Relaxed surfaces of Ni2AlGa (Fm-3m)

Miller indices refer to the conventional cell with roughly a = 5.7 Å. A slab's termination, or an adsorbate's site, needn't be the most stable one. Unless it was free, the lattice is the bulk crystal's, which may come from another functional.

A (110) slab (5 Al, 5 Ga and 10 Ni atoms), relaxed in r2SCAN:
20
Lattice="4.0569 0 0 0 5.7373 0 0 0 22.0937" pbc="T T F"
Al 0 0 6.918
Ga 0 2.869 6.854
Ni 2.028 1.451 7.089
Ni 2.028 4.286 7.089
Ga 2.028 0 9.006
Ni 0 1.437 9.045
Al 2.028 2.869 9.019
Ni 0 4.3 9.045
Al 0 0 11.047
Ni 2.028 1.428 11.047
Ga 0 2.869 11.047
Ni 2.028 4.31 11.047
Ni 0 1.437 13.048
Ni 0 4.3 13.048
Ga 2.028 0 13.088
Al 2.028 2.869 13.075
Ni 2.028 1.451 15.005
Ni 2.028 4.286 15.005
Al 0 0 15.175
Ga 0 2.869 15.24

A (110) slab with H added as an adsorbate (10 Al, 10 Ga, 1 H and 20 Ni atoms), relaxed in r2SCAN with the first 24 atoms held:
41
Lattice="4.0569 5.7373 0 -4.0569 5.7373 0 0 0 22.0937" pbc="T T F"
Ga 0 2.869 5.604
Ga 0 8.606 5.604
Al 0 0 5.668
Al 0 5.737 5.668
Ni -2.028 4.286 5.839
Ni 2.028 4.286 5.839
Ni -2.028 7.189 5.839
Ni 2.028 7.189 5.839
Ni 0 1.437 7.795
Al -2.028 2.869 7.769
Al 2.028 2.869 7.769
Ni 0 4.3 7.795
Ga -2.028 5.737 7.756
Ga 2.028 5.737 7.756
Ni 0 7.175 7.795
Ni 0 10.037 7.795
Al 0 0 9.797
Ga 0 2.869 9.797
Ni -2.028 4.31 9.797
Ni 2.028 4.31 9.797
Al 0 5.737 9.797
Ni -2.028 7.165 9.797
Ni 2.028 7.165 9.797
Ga 0 8.606 9.797
Ni 0.005 1.432 11.82
Al 2.032 2.887 11.842
Ni 0.004 4.303 11.824
Ga -2.023 5.738 11.849
Ga 2.031 5.738 11.8
Ni 0.004 7.172 11.824
Al 2.032 8.588 11.842
Ni 0.005 10.043 11.821
Ni -2.035 4.233 13.768
Ni 2.019 4.382 13.794
Ni 2.019 7.094 13.794
Ni -2.035 7.242 13.768
Al -3.976 5.738 13.909
Al -0.085 5.738 13.913
Ga -0.001 2.875 14.001
Ga -0.001 8.601 14
H 2.35 5.738 14.739
